Relaxed crystal structures

Mn7TeO12 (R-3), relaxed in r2SCAN:
{"group": "R-3", "cell": {"a": 8.672, "c": 10.267}, "sites": [["Te", "3b", 0, 0, 0.5], ["Mn", "3a", 0, 0, 0], ["Mn", "18f", 0.0357, 0.2572, 0.1991], ["O", "18f", 0.0355, 0.2024, 0.3993], ["O", "18f", 0.1832, 0.1591, 0.1164]]}

Mn7MoO12 (R3m), relaxed in r2SCAN:
{"group": "R3m", "cell": {"a": 6.795, "c": 16.906}, "sites": [["Mn", "3a", 0, 0, 0], ["Mn", "9b", 0.1644, 0.8356, 0.8335], ["Mn", "9b", 0.1685, 0.8315, 0.3315], ["Mo", "3a", 0, 0, 0.494], ["O", "3a", 0, 0, 0.1433], ["O", "3a", 0, 0, 0.5972], ["O", "3a", 0, 0, 0.8675], ["O", "9b", 0.142, 0.858, 0.4621], ["O", "9b", 0.1467, 0.8533, 0.7058], ["O", "9b", 0.1968, 0.8032, 0.956]]}

Mn7PoO12 (Pmm2), relaxed in r2SCAN:
{"group": "Pmm2", "cell": {"a": 7.323, "b": 7.634, "c": 7.582}, "sites": [["Mn", "1a", 0, 0, 0], ["Mn", "1a", 0, 0, 0.4791], ["Mn", "1b", 0, 0.5, 0.5118], ["Mn", "1c", 0.5, 0, 0.0102], ["Mn", "1d", 0.5, 0.5, 0.002], ["Mn", "1d", 0.5, 0.5, 0.504], ["Mn", "4i", 0.2417, 0.2605, 0.2544], ["Mn", "4i", 0.258, 0.2393, 0.7533], ["Po", "1b", 0, 0.5, 0.9436], ["Po", "1c", 0.5, 0, 0.4414], ["O", "2e", 0.3133, 0, 0.8381], ["O", "2e", 0.3273, 0, 0.2061], ["O", "2f", 0.1741, 0.5, 0.7088], ["O", "2f", 0.1855, 0.5, 0.3381], ["O", "2g", 0, 0.1906, 0.1843], ["O", "2g", 0, 0.2141, 0.831], ["O", "2h", 0.5, 0.2873, 0.3315], ["O", "2h", 0.5, 0.3058, 0.6849], ["O", "4i", 0.1942, 0.1702, 0.4976], ["O", "4i", 0.3046, 0.3308, 0.0112]]}

Mn7O8(AsO4) (F-43m), relaxed in r2SCAN:
{"group": "F-43m", "cell": {"a": 9.548}, "sites": [["As", "4a", 0, 0, 0], ["Mn", "4b", 0.5, 0.5, 0.5], ["Mn", "24g", 0.0024, 0.25, 0.25], ["O", "16e", 0.1002, 0.1002, 0.1002], ["O", "16e", 0.3625, 0.3625, 0.3625], ["O", "16e", 0.6449, 0.6449, 0.6449]]}

Mn7VO12 (F-43m), relaxed in r2SCAN:
{"group": "F-43m", "cell": {"a": 9.536}, "sites": [["V", "4a", 0, 0, 0], ["Mn", "4b", 0.5, 0.5, 0.5], ["Mn", "24g", 0.0029, 0.25, 0.25], ["O", "16e", 0.102, 0.102, 0.102], ["O", "16e", 0.3639, 0.3639, 0.3639], ["O", "16e", 0.6451, 0.6451, 0.6451]]}

Mn7O8(AsO4) (F-43m), relaxed in r2SCAN+U:
{"group": "F-43m", "cell": {"a": 9.593}, "sites": [["As", "4a", 0, 0, 0], ["Mn", "4b", 0.5, 0.5, 0.5], ["Mn", "24g", 0.0027, 0.25, 0.25], ["O", "16e", 0.0997, 0.0997, 0.0997], ["O", "16e", 0.3622, 0.3622, 0.3622], ["O", "16e", 0.6445, 0.6445, 0.6445]]}

Mn7O8(AsO4) (P-4m2), relaxed in r2SCAN:
{"group": "P-4m2", "cell": {"a": 6.753, "c": 4.985}, "sites": [["As", "1a", 0, 0, 0], ["Mn", "1b", 0.5, 0.5, 0], ["Mn", "2g", 0, 0.5, 0.9837], ["Mn", "4i", 0.2822, 0.2822, 0.5], ["O", "4j", 0.1966, 0, 0.2123], ["O", "4k", 0.194, 0.5, 0.2635], ["O", "4k", 0.2447, 0.5, 0.7574]]}
